Relaxed structures from a DFT study of the Ta adatom on Si/Ta-terminated CuAl2-type Ta2Si(101)

They can include metastable forms and reference structures, such as a clean host or a free molecule. Learned potentials proposed many of the starting structures, and made any amorphous part.

A slab (Si20Ta41), relaxed in r2SCAN with the first 24 atoms held:
61
Lattice="10.0775 0 0 2.532 9.7542 0 0 0 23" pbc="T T F"
Ta 1.893 2.739 6.5
Ta 6.932 2.739 6.5
Ta 3.159 7.617 6.5
Ta 8.198 7.617 6.5
Si 0.608 0.47 6.838
Si 5.647 0.47 6.838
Si 1.874 5.347 6.838
Si 6.912 5.347 6.838
Ta 4.393 4.673 7.176
Ta 9.432 4.673 7.176
Ta 5.659 9.55 7.176
Ta 10.698 9.55 7.176
Ta 4.393 2.123 8.454
Ta 9.432 2.123 8.454
Ta 5.659 7 8.454
Ta 10.698 7 8.454
Si 1.874 1.449 8.792
Si 6.913 1.449 8.792
Si 3.14 6.327 8.792
Si 8.178 6.327 8.792
Ta 1.855 4.057 9.129
Ta 6.893 4.057 9.129
Ta 3.12 8.934 9.129
Ta 8.159 8.934 9.129
Ta 4.446 4.667 10.414
Ta 9.481 4.694 10.392
Ta 5.704 9.575 10.404
Ta 10.74 9.563 10.377
Si 8.162 2.443 10.739
Si 4.401 7.306 10.731
Si 9.429 7.298 10.749
Si 3.129 2.428 10.769
Ta 0.603 1.736 11.076
Ta 5.644 1.742 11.095
Ta 1.874 6.599 11.078
Ta 6.907 6.596 11.082
Ta 1.914 4.105 12.391
Ta 6.921 4.079 12.438
Ta 3.139 8.94 12.355
Ta 8.174 8.939 12.378
Si 9.479 3.441 12.668
Si 5.665 8.29 12.699
Si 10.726 8.269 12.675
Si 4.462 3.392 12.805
Ta 8.182 1.131 13
Ta 4.372 5.981 12.982
Ta 3.049 1.153 13.1
Ta 9.359 6.045 13.079
Ta 5.734 1.595 14.163
Ta 0.626 1.778 14.222
Ta 6.793 6.648 14.345
Ta 1.941 6.673 14.287
Ta 8.155 3.324 14.816
Si 10.614 4.441 14.792
Ta 9.312 8.474 14.767
Ta 4.299 8.658 14.849
Si 6.853 9.256 14.826
Si 11.892 9.294 14.786
Ta 3.044 3.922 14.89
Ta 5.69 4.173 15.142
Si 4.204 6.22 15.596

A slab (Si20Ta41), relaxed in r2SCAN with the first 24 atoms held:
61
Lattice="10.0775 0 0 2.532 9.7542 0 0 0 23" pbc="T T F"
Ta 1.893 2.739 6.5
Ta 6.932 2.739 6.5
Ta 3.159 7.617 6.5
Ta 8.198 7.617 6.5
Si 0.608 0.47 6.838
Si 5.647 0.47 6.838
Si 1.874 5.347 6.838
Si 6.912 5.347 6.838
Ta 4.393 4.673 7.176
Ta 9.432 4.673 7.176
Ta 5.659 9.55 7.176
Ta 10.698 9.55 7.176
Ta 4.393 2.123 8.454
Ta 9.432 2.123 8.454
Ta 5.659 7 8.454
Ta 10.698 7 8.454
Si 1.874 1.449 8.792
Si 6.913 1.449 8.792
Si 3.14 6.327 8.792
Si 8.178 6.327 8.792
Ta 1.855 4.057 9.129
Ta 6.893 4.057 9.129
Ta 3.12 8.934 9.129
Ta 8.159 8.934 9.129
Ta 4.439 4.697 10.402
Ta 9.474 4.691 10.392
Ta 5.711 9.557 10.384
Ta 10.738 9.572 10.388
Si 3.139 2.427 10.736
Si 9.432 7.311 10.748
Si 8.171 2.424 10.761
Si 4.393 7.303 10.752
Ta 0.617 1.732 11.081
Ta 5.656 1.732 11.072
Ta 1.869 6.605 11.082
Ta 6.916 6.619 11.082
Ta 1.877 4.05 12.37
Ta 6.923 4.087 12.375
Ta 3.171 8.98 12.376
Ta 8.185 8.968 12.39
Si 4.428 3.393 12.692
Si 9.463 3.399 12.687
Si 5.689 8.253 12.706
Si 10.744 8.306 12.658
Ta 3.123 1.078 13.002
Ta 8.089 1.16 13.119
Ta 4.328 6.011 13.068
Ta 9.418 6.019 13.055
Ta 1.882 6.649 14.231
Ta 6.957 6.588 14.214
Ta 0.679 1.748 14.265
Ta 5.574 1.744 14.331
Ta 3.047 3.672 14.831
Ta 8.052 3.654 14.772
Si 5.604 4.398 14.825
Si 10.641 4.392 14.829
Ta 9.382 8.427 14.758
Si 6.948 9.162 14.845
Si 11.906 9.255 14.807
Ta 4.343 8.703 14.852
Ta 2.949 1.243 15.838

A slab (Si20Ta41), relaxed in r2SCAN with the first 24 atoms held:
61
Lattice="10.0775 0 0 2.532 9.7542 0 0 0 23" pbc="T T F"
Ta 1.893 2.739 6.5
Ta 6.932 2.739 6.5
Ta 3.159 7.617 6.5
Ta 8.198 7.617 6.5
Si 0.608 0.47 6.838
Si 5.647 0.47 6.838
Si 1.874 5.347 6.838
Si 6.912 5.347 6.838
Ta 4.393 4.673 7.176
Ta 9.432 4.673 7.176
Ta 5.659 9.55 7.176
Ta 10.698 9.55 7.176
Ta 4.393 2.123 8.454
Ta 9.432 2.123 8.454
Ta 5.659 7 8.454
Ta 10.698 7 8.454
Si 1.874 1.449 8.792
Si 6.913 1.449 8.792
Si 3.14 6.327 8.792
Si 8.178 6.327 8.792
Ta 1.855 4.057 9.129
Ta 6.893 4.057 9.129
Ta 3.12 8.934 9.129
Ta 8.159 8.934 9.129
Ta 4.439 4.67 10.438
Ta 9.473 4.692 10.373
Ta 5.705 9.553 10.39
Ta 10.739 9.568 10.379
Si 8.164 2.429 10.745
Si 9.429 7.306 10.734
Si 3.131 2.413 10.767
Si 4.395 7.289 10.757
Ta 0.607 1.736 11.057
Ta 5.65 1.736 11.082
Ta 1.866 6.608 11.079
Ta 6.911 6.583 11.084
Ta 1.904 4.075 12.378
Ta 6.901 4.055 12.403
Ta 3.159 8.958 12.371
Ta 8.185 8.951 12.38
Si 9.46 3.425 12.644
Si 5.697 8.257 12.686
Si 10.729 8.299 12.655
Si 4.408 3.384 12.769
Ta 9.375 6.036 13.024
Ta 3.146 1.095 13.081
Ta 8.083 1.149 13.052
Ta 4.372 6.005 13.094
Ta 0.63 1.734 14.167
Ta 6.937 6.604 14.243
Ta 1.94 6.708 14.199
Ta 5.677 1.696 14.253
Si 10.604 4.56 14.754
Ta 9.347 8.435 14.757
Ta 4.294 8.584 14.767
Si 11.877 9.292 14.81
Ta 2.876 3.529 14.888
Ta 8.19 3.568 14.851
Si 5.614 4.314 14.858
Si 6.894 9.203 14.856
Ta 10.585 2.819 16.457

A slab (Si20Ta41), relaxed in r2SCAN with the first 24 atoms held:
61
Lattice="10.0775 0 0 2.532 9.7542 0 0 0 23" pbc="T T F"
Ta 1.893 2.739 6.5
Ta 6.932 2.739 6.5
Ta 3.159 7.617 6.5
Ta 8.198 7.617 6.5
Si 0.608 0.47 6.838
Si 5.647 0.47 6.838
Si 1.874 5.347 6.838
Si 6.912 5.347 6.838
Ta 4.393 4.673 7.176
Ta 9.432 4.673 7.176
Ta 5.659 9.55 7.176
Ta 10.698 9.55 7.176
Ta 4.393 2.123 8.454
Ta 9.432 2.123 8.454
Ta 5.659 7 8.454
Ta 10.698 7 8.454
Si 1.874 1.449 8.792
Si 6.913 1.449 8.792
Si 3.14 6.327 8.792
Si 8.178 6.327 8.792
Ta 1.855 4.057 9.129
Ta 6.893 4.057 9.129
Ta 3.12 8.934 9.129
Ta 8.159 8.934 9.129
Ta 4.434 4.675 10.401
Ta 9.475 4.668 10.378
Ta 5.704 9.571 10.386
Ta 10.749 9.573 10.403
Si 4.403 7.304 10.738
Si 9.449 7.307 10.724
Si 3.119 2.434 10.755
Si 8.155 2.428 10.768
Ta 0.604 1.729 11.077
Ta 5.629 1.748 11.105
Ta 1.878 6.6 11.072
Ta 6.925 6.606 11.078
Ta 1.849 4.081 12.404
Ta 6.893 4.106 12.419
Ta 3.161 8.935 12.396
Ta 8.218 8.944 12.367
Si 4.428 3.444 12.736
Si 9.434 3.391 12.703
Si 5.721 8.273 12.677
Si 10.746 8.268 12.695
Ta 3.092 1.123 13.042
Ta 4.345 6.032 13.023
Ta 9.419 5.986 12.953
Ta 8.128 1.122 13.09
Ta 0.623 1.742 14.24
Ta 5.683 1.799 14.251
Ta 1.818 6.61 14.335
Ta 7.02 6.651 14.305
Ta 3.004 3.429 14.799
Ta 4.311 8.306 14.782
Ta 9.369 8.536 14.84
Si 11.966 9.239 14.817
Si 6.887 9.29 14.789
Ta 8.063 3.801 14.865
Si 10.671 4.297 14.918
Ta 5.425 4.513 15.087
Si 9.276 6.085 15.632
